Relaxed structures from a DFT study of Si at the coincidence interface of Mo(110) with Ti-terminated TiN(111)

They can include metastable forms and reference structures, such as a clean host or a free molecule. Learned potentials proposed many of the starting structures, and made any amorphous part.

A periodic cell (Mo83N39SiTi52), relaxed in r2SCAN with the first 40 atoms held:
175
Lattice="7.2762 2.5725 0 -1.819 12.8626 0 1.4082 1.3979 23.1221" pbc="T T T"
N 3.259 3.461 18.85
N 6.189 3.461 18.849
N 0.016 13.747 18.849
N 1.681 6.017 18.855
N 4.643 6.024 18.851
N 7.595 6.029 18.851
N 3.031 8.578 18.867
N 5.992 8.583 18.862
N 7.358 11.148 18.868
N 1.496 11.155 18.86
N 4.421 11.15 18.865
N 2.935 13.741 18.851
N 5.852 13.734 18.855
Ti 1.846 2.611 20.042
Ti 4.768 2.605 20.049
Ti 3.209 5.189 20.025
Ti 6.176 5.189 20.032
Ti 1.546 7.737 20.031
Ti 4.521 7.745 20.024
Ti 7.502 7.755 20.022
Ti 2.92 10.304 20.05
Ti 5.861 10.306 20.041
Ti -0.001 10.304 20.053
Ti 1.472 12.885 20.053
Ti 4.369 12.88 20.054
Ti 5.852 15.462 20.052
Mo 3.229 3.897 22.427
Mo 5.931 3.897 22.409
Mo 2.426 6.517 22.389
Mo 5.132 6.501 22.402
Mo 7.82 6.482 22.423
Mo 1.534 9.121 22.399
Mo 4.26 9.118 22.399
Mo 6.982 9.105 22.392
Mo 0.562 11.66 22.371
Mo 3.323 11.675 22.378
Mo 6.073 11.687 22.39
Mo -0.437 14.193 22.389
Mo 2.311 14.204 22.375
Mo 5.072 14.217 22.37
Mo 0.96 1.243 1.496
Mo 0.062 3.823 1.527
Mo 2.779 3.821 1.517
Mo 5.506 3.819 1.511
Mo 1.901 6.394 1.514
Mo 4.622 6.393 1.522
Mo 0.985 8.975 1.473
Mo 3.719 8.97 1.486
Mo 6.451 8.968 1.495
Mo 0.057 11.543 1.474
Mo 2.791 11.546 1.467
Mo 5.527 11.546 1.475
Mo 1.871 14.107 1.488
Mo 4.602 14.11 1.474
Mo 1.889 2.532 3.73
Mo 4.612 2.531 3.719
Mo 0.98 5.107 3.73
Mo 3.71 5.106 3.741
Mo 6.438 5.104 3.733
Mo 0.074 7.679 3.719
Mo 2.799 7.685 3.716
Mo 5.525 7.682 3.725
Mo -0.837 10.251 3.703
Mo 1.894 10.252 3.707
Mo 4.622 10.254 3.708
Mo 0.975 12.822 3.707
Mo 3.705 12.826 3.707
Mo 5.52 15.4 3.721
Mo 0.987 8.964 5.944
Mo 6.442 8.965 5.948
Mo 0.079 11.543 5.946
Mo 2.805 11.541 5.94
Mo 5.529 11.541 5.941
Mo 0.992 1.247 5.956
Mo 0.072 3.82 5.957
Mo 2.809 3.822 5.966
Mo 5.536 3.822 5.968
Mo 1.896 6.389 5.96
Mo 4.618 6.394 5.959
Mo 3.722 8.953 5.96
Mo 1.896 14.124 5.97
Mo 4.629 14.115 5.95
Mo 1.909 10.255 8.147
Mo 4.626 10.25 8.149
Mo 1.887 2.55 8.221
Mo 4.644 2.534 8.198
Mo 0.983 5.106 8.174
Mo 3.712 5.103 8.204
Mo 6.44 5.096 8.181
Mo 0.067 7.679 8.151
Mo 2.79 7.676 8.174
Mo 5.543 7.658 8.213
Mo -0.814 10.256 8.158
Mo 1.008 12.832 8.175
Mo 3.735 12.831 8.168
Mo 5.55 15.401 8.186
Mo 1.065 1.255 10.403
Mo 2.813 3.806 10.406
Mo 5.599 3.88 10.421
Mo 1.789 6.304 10.386
Si 7.348 6.317 10.401
Mo 4.572 6.367 10.401
Mo 0.95 8.946 10.394
Mo 3.646 8.923 10.403
Mo 6.374 8.918 10.392
Mo 0.163 11.58 10.364
Mo 2.854 11.571 10.359
Mo 5.538 11.559 10.368
Mo 2.001 14.16 10.405
Mo 4.719 14.158 10.388
Ti 1.802 2.613 12.705
Ti 4.708 2.599 12.725
Ti 0.321 5.179 12.705
Ti 3.267 5.183 12.731
Ti 6.175 5.18 12.736
Ti 1.694 7.742 12.749
Ti 1.42 12.879 12.732
Ti 4.35 12.872 12.74
Ti 5.788 15.459 12.726
Ti 4.634 7.765 12.775
Ti 0.029 10.293 12.75
Ti 3 10.3 12.759
Ti 5.984 10.301 12.752
N 3.249 1.745 13.922
N 1.767 4.337 13.905
N 4.699 4.325 13.918
N 7.613 4.318 13.922
N 0.217 6.892 13.906
N 3.167 6.903 13.916
N 6.111 6.911 13.897
N 1.562 9.458 13.927
N 4.525 9.474 13.927
N 0.006 12.023 13.929
N 2.938 12.026 13.931
N 5.883 12.027 13.928
N 4.354 14.6 13.928
Ti 3.221 3.467 15.12
Ti 6.143 3.46 15.126
Ti 1.698 6.047 15.127
Ti 4.639 6.042 15.127
Ti 7.565 6.047 15.118
Ti 0.128 8.607 15.137
Ti 3.08 8.611 15.143
Ti 6.033 8.611 15.129
Ti 1.506 11.172 15.13
Ti 4.456 11.171 15.134
Ti -0.026 13.748 15.121
Ti 2.908 13.74 15.125
Ti 5.841 13.743 15.124
N 1.788 2.602 16.378
N 4.716 2.599 16.384
N 3.194 5.171 16.381
N 6.135 5.173 16.38
N 1.624 7.74 16.391
N 4.576 7.742 16.388
N 7.526 7.742 16.381
N 0.062 10.311 16.396
N 3.003 10.314 16.398
N 5.95 10.312 16.394
N 1.473 12.887 16.39
N 4.403 12.885 16.395
N 5.825 15.46 16.388
Ti 1.745 4.31 17.646
Ti 3.119 6.874 17.644
Ti 6.072 6.88 17.643
Ti 1.56 9.437 17.649
Ti 4.501 9.439 17.649
Ti 7.446 9.44 17.642
Ti 4.691 4.315 17.65
Ti 7.631 4.315 17.652
Ti 0.046 12.02 17.651
Ti 2.972 12.018 17.651
Ti 5.902 12.014 17.651
Ti 1.468 14.604 17.652
Ti 4.396 14.6 17.652

A slab (Mo83N39SiTi52, net moment 8.1 μB), relaxed in r2SCAN with the first 40 atoms held:
175
Lattice="7.2762 2.5725 0 -1.819 12.8626 0 0 0 33.65" pbc="T T F"
N 1.835 0.884 12.577
N 0.319 3.456 12.578
N 3.259 3.461 12.578
N 6.189 3.461 12.577
N 1.681 6.017 12.583
N 4.643 6.024 12.578
N 0.082 8.575 12.595
N 3.031 8.578 12.595
N 5.992 8.583 12.59
N -1.424 11.161 12.583
N 1.496 11.155 12.588
N 4.421 11.15 12.592
N 2.935 13.741 12.579
Ti 1.846 2.611 13.77
Ti 4.768 2.605 13.777
Ti 0.226 5.182 13.75
Ti 3.209 5.189 13.752
Ti 6.176 5.189 13.76
Ti 1.546 7.737 13.759
Ti 4.521 7.745 13.751
Ti -0.001 10.304 13.781
Ti 2.92 10.304 13.777
Ti 5.861 10.306 13.769
Ti -1.424 12.889 13.78
Ti 1.472 12.885 13.781
Ti 4.369 12.88 13.781
Mo 1.382 1.33 16.116
Mo 5.931 3.897 16.137
Mo -0.294 6.532 16.12
Mo 2.426 6.517 16.117
Mo 5.132 6.501 16.129
Mo -1.203 9.114 16.118
Mo 1.534 9.121 16.127
Mo 4.26 9.118 16.127
Mo 0.562 11.66 16.099
Mo 3.323 11.675 16.106
Mo 2.311 14.204 16.103
Mo 5.072 14.217 16.098
Mo 0.544 3.909 16.151
Mo 3.229 3.897 16.155
Ti 1.794 2.604 6.5
Ti 4.732 2.603 6.5
Ti 0.252 5.179 6.499
Ti 3.193 5.178 6.499
Ti 6.132 5.177 6.499
Ti 1.647 7.751 6.5
Ti 4.588 7.751 6.499
Ti 0.105 10.322 6.502
Ti 3.043 10.323 6.502
Ti 5.983 10.323 6.501
Ti -1.427 12.893 6.501
Ti 1.509 12.894 6.501
Ti 4.445 12.894 6.501
N 0.342 1.745 7.635
N 3.278 1.745 7.636
N 1.742 4.319 7.633
N 4.68 4.319 7.634
N 0.196 6.889 7.636
N 3.137 6.89 7.634
N 6.078 6.891 7.633
N 1.591 9.459 7.638
N 4.531 9.46 7.637
N 0.055 12.033 7.639
N 2.991 12.032 7.64
N 5.929 12.031 7.639
N 4.395 14.606 7.638
Ti 1.824 0.884 8.855
Ti 0.289 3.459 8.851
Ti 3.228 3.459 8.852
Ti 6.165 3.458 8.853
Ti 1.683 6.03 8.852
Ti 4.625 6.031 8.851
Ti 0.136 8.598 8.857
Ti 3.076 8.599 8.855
Ti 6.017 8.601 8.854
Ti -1.401 11.171 8.857
Ti 1.536 11.17 8.857
Ti 4.473 11.169 8.857
Ti 2.94 13.745 8.856
N 1.789 2.6 10.114
N 4.723 2.6 10.115
N 0.242 5.168 10.113
N 3.186 5.169 10.113
N 6.127 5.171 10.112
N 1.625 7.738 10.118
N 4.571 7.739 10.115
N 0.079 10.311 10.122
N 3.017 10.31 10.122
N 5.957 10.31 10.121
N -1.441 12.889 10.117
N 1.49 12.887 10.119
N 4.422 12.885 10.121
Ti 0.354 1.743 11.386
Ti 3.289 1.742 11.386
Ti 1.744 4.31 11.38
Ti 4.69 4.313 11.383
Ti 0.168 6.868 11.377
Ti 3.117 6.873 11.375
Ti 6.07 6.877 11.376
Ti 1.562 9.44 11.38
Ti 4.5 9.439 11.379
Ti 0.05 12.024 11.383
Ti 2.976 12.02 11.382
Ti 5.905 12.016 11.381
Ti 4.399 14.6 11.385
Mo -0.369 2.648 18.348
Mo 2.361 2.64 18.344
Mo 5.093 2.642 18.331
Mo 0.58 7.797 18.345
Mo -0.347 10.374 18.315
Mo 2.389 10.373 18.325
Mo 5.123 10.37 18.33
Mo -1.271 12.935 18.323
Mo 1.462 12.939 18.313
Mo 4.195 12.944 18.316
Mo 1.465 5.223 18.37
Mo 4.185 5.219 18.367
Mo 3.306 7.793 18.355
Mo 6.024 7.798 18.373
Mo 1.462 1.365 20.553
Mo 0.561 3.932 20.575
Mo 3.287 3.934 20.569
Mo 6.014 3.93 20.569
Mo -0.352 6.509 20.569
Mo 2.378 6.51 20.574
Mo 5.108 6.507 20.576
Mo -1.254 9.081 20.557
Mo 1.47 9.078 20.553
Mo 4.195 9.086 20.57
Mo 0.56 11.652 20.557
Mo 3.292 11.653 20.552
Mo 2.372 14.225 20.556
Mo 5.105 14.224 20.552
Mo -0.351 2.646 22.806
Mo 2.38 2.64 22.81
Mo 5.103 2.651 22.788
Mo 1.469 5.223 22.803
Mo 4.197 5.222 22.807
Mo 0.56 7.803 22.809
Mo 3.289 7.798 22.804
Mo 6.018 7.795 22.805
Mo -0.344 10.367 22.78
Mo 2.381 10.369 22.79
Mo 5.112 10.365 22.788
Mo -1.261 12.937 22.791
Mo 1.462 12.939 22.781
Mo 4.197 12.939 22.771
Mo 1.466 1.348 25.039
Mo 0.559 3.932 25.046
Mo 3.285 3.931 25.043
Mo 6.014 3.931 25.042
Mo -0.347 6.512 25.044
Mo 2.38 6.511 25.046
Mo -1.284 9.108 25.042
Mo 1.472 9.096 25.039
Mo 4.201 9.086 25.043
Mo 3.279 11.645 24.99
Mo 0.56 11.654 25.028
Mo 2.403 14.2 25.042
Mo 5.115 14.235 24.99
Mo 5.107 6.508 25.054
Mo 5.082 2.606 27.135
Mo -0.354 10.351 27.141
Mo 5.132 10.411 27.135
Mo 1.473 12.955 27.141
Mo -0.35 2.619 27.162
Mo 2.358 2.629 27.156
Mo 1.471 5.223 27.166
Mo 4.195 5.227 27.166
Mo 0.581 7.816 27.155
Mo 3.29 7.825 27.162
Mo 6.022 7.79 27.166
Mo 2.399 10.428 27.165
Mo -1.281 12.88 27.164
Si 4.196 12.941 27.181

A slab (Mo84N39SiTi52, net moment 6.2 μB), relaxed in r2SCAN with the first 40 atoms held:
176
Lattice="7.2762 2.5725 0 -1.819 12.8626 0 0 0 33.65" pbc="T T F"
N 1.835 0.884 12.577
N 0.319 3.456 12.578
N 3.259 3.461 12.578
N 6.189 3.461 12.577
N 1.681 6.017 12.583
N 4.643 6.024 12.578
N 0.082 8.575 12.595
N 3.031 8.578 12.595
N 5.992 8.583 12.59
N -1.424 11.161 12.583
N 1.496 11.155 12.588
N 4.421 11.15 12.592
N 2.935 13.741 12.579
Ti 1.846 2.611 13.77
Ti 4.768 2.605 13.777
Ti 0.226 5.182 13.75
Ti 3.209 5.189 13.752
Ti 6.176 5.189 13.76
Ti 1.546 7.737 13.759
Ti 4.521 7.745 13.751
Ti -0.001 10.304 13.781
Ti 2.92 10.304 13.777
Ti 5.861 10.306 13.769
Ti -1.424 12.889 13.78
Ti 1.472 12.885 13.781
Ti 4.369 12.88 13.781
Mo 1.382 1.33 16.116
Mo 5.931 3.897 16.137
Mo -0.294 6.532 16.12
Mo 2.426 6.517 16.117
Mo 5.132 6.501 16.129
Mo -1.203 9.114 16.118
Mo 1.534 9.121 16.127
Mo 4.26 9.118 16.127
Mo 0.562 11.66 16.099
Mo 3.323 11.675 16.106
Mo 2.311 14.204 16.103
Mo 5.072 14.217 16.098
Mo 0.544 3.909 16.151
Mo 3.229 3.897 16.155
Si 1.6 11.196 4.618
Ti 1.798 2.601 6.504
Ti 4.731 2.604 6.5
Ti 0.26 5.179 6.496
Ti 3.187 5.185 6.501
Ti 6.133 5.172 6.494
Ti 1.647 7.769 6.489
Ti 4.587 7.752 6.503
Ti 0.111 10.332 6.475
Ti 3.03 10.333 6.493
Ti 5.977 10.324 6.508
Ti -1.411 12.877 6.49
Ti 1.51 12.881 6.488
Ti 4.425 12.875 6.489
N 0.343 1.738 7.628
N 3.279 1.762 7.638
N 1.743 4.318 7.636
N 4.68 4.319 7.631
N 0.199 6.892 7.63
N 3.133 6.893 7.632
N 6.08 6.889 7.629
N 4.545 9.449 7.643
N 1.587 9.459 7.643
N 0.053 12.032 7.645
N 5.911 12.027 7.635
N 4.398 14.601 7.626
N 2.99 12.033 7.656
Ti 0.289 3.457 8.849
Ti 6.168 3.459 8.848
Ti 1.827 0.891 8.859
Ti 3.23 3.462 8.853
Ti 1.683 6.034 8.851
Ti 4.628 6.032 8.851
Ti 0.13 8.597 8.856
Ti 3.082 8.596 8.86
Ti 6.02 8.597 8.854
Ti -1.407 11.163 8.854
Ti 1.53 11.168 8.857
Ti 4.476 11.161 8.863
Ti 2.935 13.754 8.858
N 1.789 2.601 10.114
N 4.724 2.601 10.116
N 0.244 5.166 10.113
N 3.187 5.171 10.113
N 6.128 5.17 10.111
N 1.624 7.742 10.115
N 4.573 7.739 10.116
N 0.075 10.309 10.123
N 3.016 10.308 10.125
N 5.958 10.309 10.122
N -1.439 12.886 10.113
N 1.49 12.89 10.121
N 4.419 12.884 10.118
Ti 0.354 1.741 11.384
Ti 3.289 1.742 11.389
Ti 1.744 4.31 11.379
Ti 4.691 4.313 11.383
Ti 0.169 6.869 11.376
Ti 3.117 6.873 11.374
Ti 6.071 6.877 11.376
Ti 1.562 9.44 11.378
Ti 4.5 9.438 11.381
Ti 0.051 12.024 11.381
Ti 2.976 12.02 11.379
Ti 5.905 12.017 11.382
Ti 4.401 14.6 11.383
Mo 2.362 2.641 18.341
Mo 5.093 2.641 18.331
Mo 0.579 7.797 18.343
Mo -0.346 10.374 18.319
Mo 2.39 10.374 18.323
Mo 5.124 10.372 18.331
Mo -1.271 12.935 18.322
Mo 1.461 12.94 18.317
Mo 4.195 12.944 18.316
Mo -0.367 2.645 18.351
Mo 1.465 5.224 18.371
Mo 4.184 5.221 18.363
Mo 3.304 7.797 18.357
Mo 6.024 7.797 18.369
Mo 1.463 1.359 20.56
Mo 0.561 3.932 20.572
Mo 3.287 3.931 20.569
Mo 6.012 3.931 20.565
Mo -0.352 6.513 20.569
Mo 2.378 6.511 20.572
Mo 5.109 6.507 20.573
Mo -1.256 9.084 20.556
Mo 1.471 9.085 20.561
Mo 4.197 9.086 20.565
Mo 0.561 11.653 20.552
Mo 3.292 11.655 20.553
Mo 2.374 14.223 20.556
Mo 5.105 14.224 20.553
Mo -0.349 2.65 22.802
Mo 2.38 2.649 22.799
Mo 5.109 2.649 22.796
Mo 1.47 5.223 22.801
Mo 4.198 5.223 22.802
Mo 0.56 7.797 22.798
Mo 3.288 7.797 22.799
Mo 6.017 7.796 22.8
Mo -0.351 10.368 22.791
Mo 2.378 10.369 22.793
Mo 5.107 10.369 22.796
Mo -1.259 12.938 22.794
Mo 1.469 12.939 22.792
Mo 4.197 12.94 22.791
Mo 1.471 1.362 25.035
Mo 0.561 3.935 25.04
Mo 3.29 3.934 25.039
Mo 6.019 3.934 25.037
Mo -0.351 6.51 25.04
Mo 2.378 6.51 25.041
Mo 5.107 6.509 25.041
Mo -1.261 9.084 25.035
Mo 1.467 9.084 25.036
Mo 4.196 9.084 25.038
Mo 0.56 11.655 25.032
Mo 3.288 11.656 25.033
Mo 2.38 14.225 25.034
Mo 5.108 14.226 25.033
Mo 2.383 2.65 27.163
Mo 5.111 2.649 27.162
Mo -0.346 2.65 27.163
Mo 1.471 5.224 27.163
Mo 4.201 5.223 27.163
Mo 0.557 7.797 27.162
Mo 3.286 7.796 27.163
Mo 6.016 7.796 27.163
Mo -0.353 10.368 27.161
Mo 2.375 10.369 27.161
Mo 5.104 10.369 27.162
Mo -1.257 12.94 27.161
Mo 1.47 12.94 27.161
Mo 4.197 12.94 27.161

A slab (Mo84N39SiTi52, net moment 8.1 μB), relaxed in r2SCAN with the first 40 atoms held:
176
Lattice="7.2762 2.5725 0 -1.819 12.8626 0 0 0 33.65" pbc="T T F"
N 1.835 0.884 12.577
N 0.319 3.456 12.578
N 3.259 3.461 12.578
N 6.189 3.461 12.577
N 1.681 6.017 12.583
N 4.643 6.024 12.578
N 0.082 8.575 12.595
N 3.031 8.578 12.595
N 5.992 8.583 12.59
N -1.424 11.161 12.583
N 1.496 11.155 12.588
N 4.421 11.15 12.592
N 2.935 13.741 12.579
Ti 1.846 2.611 13.77
Ti 4.768 2.605 13.777
Ti 0.226 5.182 13.75
Ti 3.209 5.189 13.752
Ti 6.176 5.189 13.76
Ti 1.546 7.737 13.759
Ti 4.521 7.745 13.751
Ti -0.001 10.304 13.781
Ti 2.92 10.304 13.777
Ti 5.861 10.306 13.769
Ti -1.424 12.889 13.78
Ti 1.472 12.885 13.781
Ti 4.369 12.88 13.781
Mo 1.382 1.33 16.116
Mo 5.931 3.897 16.137
Mo -0.294 6.532 16.12
Mo 2.426 6.517 16.117
Mo 5.132 6.501 16.129
Mo -1.203 9.114 16.118
Mo 1.534 9.121 16.127
Mo 4.26 9.118 16.127
Mo 0.562 11.66 16.099
Mo 3.323 11.675 16.106
Mo 2.311 14.204 16.103
Mo 5.072 14.217 16.098
Mo 0.544 3.909 16.151
Mo 3.229 3.897 16.155
Ti 1.795 2.604 6.5
Ti 4.732 2.603 6.501
Ti 0.252 5.179 6.499
Ti 3.193 5.178 6.499
Ti 6.132 5.177 6.5
Ti 1.647 7.751 6.5
Ti 4.588 7.751 6.499
Ti 0.105 10.322 6.502
Ti 3.043 10.323 6.502
Ti 5.983 10.323 6.501
Ti -1.427 12.893 6.501
Ti 1.509 12.894 6.502
Ti 4.445 12.894 6.502
N 0.342 1.745 7.635
N 3.278 1.745 7.637
N 1.742 4.319 7.634
N 4.68 4.318 7.634
N 0.196 6.888 7.636
N 3.137 6.89 7.635
N 6.078 6.891 7.634
N 1.591 9.459 7.639
N 4.531 9.46 7.637
N 0.055 12.032 7.64
N 2.991 12.032 7.64
N 5.929 12.031 7.64
N 4.395 14.606 7.638
Ti 1.824 0.884 8.855
Ti 0.289 3.459 8.851
Ti 3.228 3.459 8.852
Ti 6.165 3.458 8.854
Ti 1.683 6.03 8.852
Ti 4.625 6.031 8.851
Ti 0.136 8.598 8.857
Ti 3.076 8.599 8.855
Ti 6.017 8.601 8.854
Ti -1.401 11.171 8.857
Ti 1.536 11.17 8.857
Ti 4.473 11.169 8.858
Ti 2.94 13.745 8.856
N 1.789 2.6 10.114
N 4.723 2.6 10.116
N 0.242 5.168 10.114
N 3.186 5.169 10.113
N 6.128 5.171 10.112
N 1.625 7.738 10.118
N 4.571 7.739 10.115
N 0.08 10.311 10.122
N 3.017 10.31 10.122
N 5.958 10.31 10.121
N -1.441 12.889 10.118
N 1.49 12.887 10.12
N 4.422 12.885 10.121
Ti 0.354 1.743 11.386
Ti 3.289 1.742 11.386
Ti 1.744 4.309 11.38
Ti 4.69 4.314 11.383
Ti 0.168 6.868 11.377
Ti 3.118 6.873 11.375
Ti 6.07 6.878 11.377
Ti 1.562 9.44 11.381
Ti 4.5 9.439 11.379
Ti 0.05 12.024 11.383
Ti 2.976 12.02 11.382
Ti 5.905 12.016 11.381
Ti 4.4 14.601 11.385
Mo 2.364 2.642 18.341
Mo 5.094 2.642 18.331
Mo 0.579 7.798 18.343
Mo -0.346 10.376 18.318
Mo 2.389 10.375 18.322
Mo 5.125 10.373 18.331
Mo -1.27 12.936 18.321
Mo 1.462 12.941 18.316
Mo 4.196 12.946 18.317
Mo -0.366 2.645 18.353
Mo 1.466 5.225 18.371
Mo 4.185 5.223 18.362
Mo 3.305 7.799 18.358
Mo 6.024 7.797 18.367
Mo 1.466 1.36 20.561
Mo 0.562 3.935 20.57
Mo 3.29 3.933 20.57
Mo 6.016 3.936 20.561
Mo -0.352 6.515 20.569
Mo 2.38 6.512 20.57
Mo 5.11 6.51 20.571
Mo -1.255 9.085 20.557
Mo 1.47 9.089 20.561
Mo 4.195 9.085 20.561
Mo 0.562 11.655 20.552
Mo 3.292 11.655 20.555
Mo 2.375 14.226 20.557
Mo 5.107 14.228 20.555
Mo 5.109 2.649 22.797
Mo -0.348 2.652 22.799
Mo 2.375 2.655 22.794
Mo 1.471 5.226 22.799
Mo 4.202 5.225 22.801
Mo 0.567 7.797 22.792
Mo 3.291 7.8 22.797
Mo 6.016 7.801 22.799
Mo -0.35 10.37 22.791
Mo 2.379 10.371 22.796
Mo 5.109 10.374 22.797
Mo -1.257 12.942 22.797
Mo 1.471 12.943 22.793
Mo 4.199 12.943 22.785
Mo 1.477 1.369 25.039
Mo 0.563 3.939 25.036
Mo 3.294 3.943 25.037
Mo 6.037 3.935 25.048
Mo -0.351 6.51 25.038
Mo 2.38 6.513 25.036
Mo 5.11 6.513 25.044
Mo -1.27 9.067 25.005
Mo 1.465 9.085 25.04
Mo 4.182 9.09 25.048
Mo 0.562 11.659 25.029
Mo 3.287 11.666 25.037
Mo 2.393 14.25 25.005
Mo 5.113 14.223 25.036
Mo 5.129 2.665 27.148
Mo 5.091 10.363 27.147
Mo -0.333 2.655 27.171
Mo 2.373 2.678 27.161
Mo 1.474 5.228 27.165
Mo 4.204 5.237 27.165
Mo 0.572 7.778 27.16
Mo 3.279 7.801 27.17
Mo 6.02 7.792 27.165
Mo -0.392 10.306 27.167
Mo 2.344 10.383 27.249
Mo -1.22 12.936 27.249
Mo 4.2 12.945 27.153
Mo 1.514 13.013 27.167
Si 0.562 11.659 28.94

A slab (Mo84N39SiTi52, net moment 6.5 μB), relaxed in r2SCAN with the first 40 atoms held:
176
Lattice="7.2762 2.5725 0 -1.819 12.8626 0 0 0 33.65" pbc="T T F"
N 1.835 0.884 12.577
N 0.319 3.456 12.578
N 3.259 3.461 12.578
N 6.189 3.461 12.577
N 1.681 6.017 12.583
N 4.643 6.024 12.578
N 0.082 8.575 12.595
N 3.031 8.578 12.595
N 5.992 8.583 12.59
N -1.424 11.161 12.583
N 1.496 11.155 12.588
N 4.421 11.15 12.592
N 2.935 13.741 12.579
Ti 1.846 2.611 13.77
Ti 4.768 2.605 13.777
Ti 0.226 5.182 13.75
Ti 3.209 5.189 13.752
Ti 6.176 5.189 13.76
Ti 1.546 7.737 13.759
Ti 4.521 7.745 13.751
Ti -0.001 10.304 13.781
Ti 2.92 10.304 13.777
Ti 5.861 10.306 13.769
Ti -1.424 12.889 13.78
Ti 1.472 12.885 13.781
Ti 4.369 12.88 13.781
Mo 1.382 1.33 16.116
Mo 5.931 3.897 16.137
Mo -0.294 6.532 16.12
Mo 2.426 6.517 16.117
Mo 5.132 6.501 16.129
Mo -1.203 9.114 16.118
Mo 1.534 9.121 16.127
Mo 4.26 9.118 16.127
Mo 0.562 11.66 16.099
Mo 3.323 11.675 16.106
Mo 2.311 14.204 16.103
Mo 5.072 14.217 16.098
Mo 0.544 3.909 16.151
Mo 3.229 3.897 16.155
Si 5.833 11.991 4.593
Ti 1.79 2.609 6.495
Ti 4.726 2.606 6.5
Ti 0.251 5.171 6.499
Ti 3.194 5.173 6.492
Ti 6.131 5.177 6.497
Ti 4.597 7.743 6.493
Ti 1.635 7.752 6.489
Ti 0.07 10.3 6.495
Ti 3.055 10.341 6.487
Ti 5.99 10.349 6.518
Ti -1.432 12.884 6.493
Ti 1.511 12.898 6.498
Ti 4.467 12.888 6.522
N 0.341 1.742 7.628
N 3.277 1.742 7.636
N 1.74 4.319 7.633
N 4.68 4.317 7.635
N 0.207 6.882 7.637
N 3.135 6.892 7.621
N 6.077 6.889 7.636
N 1.599 9.458 7.619
N 4.521 9.458 7.625
N 0.055 12.039 7.63
N 2.983 12.027 7.64
N 4.394 14.618 7.643
N 5.931 12.031 7.72
Ti 1.823 0.885 8.85
Ti 0.289 3.459 8.85
Ti 1.684 6.03 8.849
Ti 4.623 6.032 8.848
Ti 3.076 8.598 8.843
Ti 6.016 8.607 8.849
Ti 1.529 11.164 8.844
Ti 3.228 3.457 8.851
Ti 6.165 3.459 8.852
Ti 0.152 8.591 8.868
Ti -1.4 11.185 8.869
Ti 4.461 11.161 8.867
Ti 2.944 13.741 8.854
N 1.788 2.6 10.114
N 4.722 2.601 10.116
N 0.242 5.167 10.112
N 3.187 5.169 10.112
N 6.126 5.173 10.113
N 1.629 7.736 10.121
N 4.571 7.739 10.113
N 0.081 10.312 10.127
N 3.014 10.307 10.122
N 5.959 10.308 10.124
N -1.44 12.893 10.121
N 1.489 12.886 10.117
N 4.42 12.886 10.126
Ti 0.354 1.742 11.385
Ti 3.289 1.742 11.384
Ti 1.746 4.309 11.38
Ti 4.69 4.315 11.383
Ti 0.168 6.866 11.378
Ti 3.116 6.875 11.373
Ti 6.07 6.878 11.374
Ti 1.564 9.441 11.38
Ti 4.501 9.437 11.379
Ti 0.052 12.024 11.384
Ti 2.975 12.021 11.382
Ti 5.905 12.015 11.38
Ti 4.398 14.601 11.387
Mo 2.362 2.641 18.341
Mo 5.093 2.641 18.331
Mo 0.579 7.797 18.343
Mo -0.346 10.374 18.319
Mo 2.39 10.373 18.323
Mo 5.124 10.371 18.331
Mo -1.272 12.935 18.322
Mo 1.461 12.94 18.316
Mo 4.195 12.944 18.316
Mo -0.367 2.645 18.351
Mo 1.465 5.224 18.371
Mo 4.184 5.221 18.363
Mo 3.304 7.796 18.357
Mo 6.023 7.797 18.369
Mo 1.462 1.359 20.56
Mo 0.561 3.932 20.572
Mo 3.287 3.93 20.569
Mo 6.012 3.93 20.565
Mo -0.352 6.513 20.569
Mo 2.378 6.511 20.572
Mo 5.108 6.507 20.573
Mo -1.256 9.084 20.556
Mo 1.471 9.085 20.561
Mo 4.197 9.086 20.565
Mo 0.561 11.653 20.552
Mo 3.291 11.654 20.553
Mo 2.373 14.223 20.556
Mo 5.105 14.224 20.553
Mo -0.35 2.649 22.801
Mo 2.379 2.649 22.799
Mo 5.108 2.648 22.796
Mo 1.469 5.223 22.801
Mo 4.198 5.223 22.802
Mo 0.559 7.796 22.798
Mo 3.288 7.796 22.799
Mo 6.017 7.796 22.8
Mo -0.351 10.367 22.791
Mo 2.378 10.368 22.793
Mo 5.107 10.369 22.796
Mo -1.259 12.938 22.794
Mo 1.469 12.938 22.792
Mo 4.197 12.939 22.791
Mo 1.47 1.361 25.035
Mo 0.561 3.934 25.041
Mo 3.29 3.934 25.039
Mo 6.018 3.934 25.037
Mo -0.352 6.51 25.04
Mo 2.377 6.509 25.041
Mo 5.107 6.508 25.041
Mo -1.261 9.083 25.035
Mo 1.467 9.084 25.036
Mo 4.195 9.083 25.038
Mo 0.559 11.654 25.032
Mo 3.287 11.655 25.033
Mo 2.379 14.225 25.034
Mo 5.107 14.226 25.033
Mo -0.346 2.65 27.163
Mo 2.382 2.649 27.163
Mo 5.11 2.649 27.162
Mo 1.471 5.223 27.163
Mo 4.2 5.223 27.163
Mo 0.556 7.796 27.162
Mo 3.286 7.796 27.162
Mo 6.016 7.796 27.163
Mo -0.353 10.368 27.161
Mo 2.375 10.368 27.161
Mo 5.103 10.369 27.162
Mo -1.257 12.939 27.161
Mo 1.469 12.939 27.161
Mo 4.196 12.939 27.161
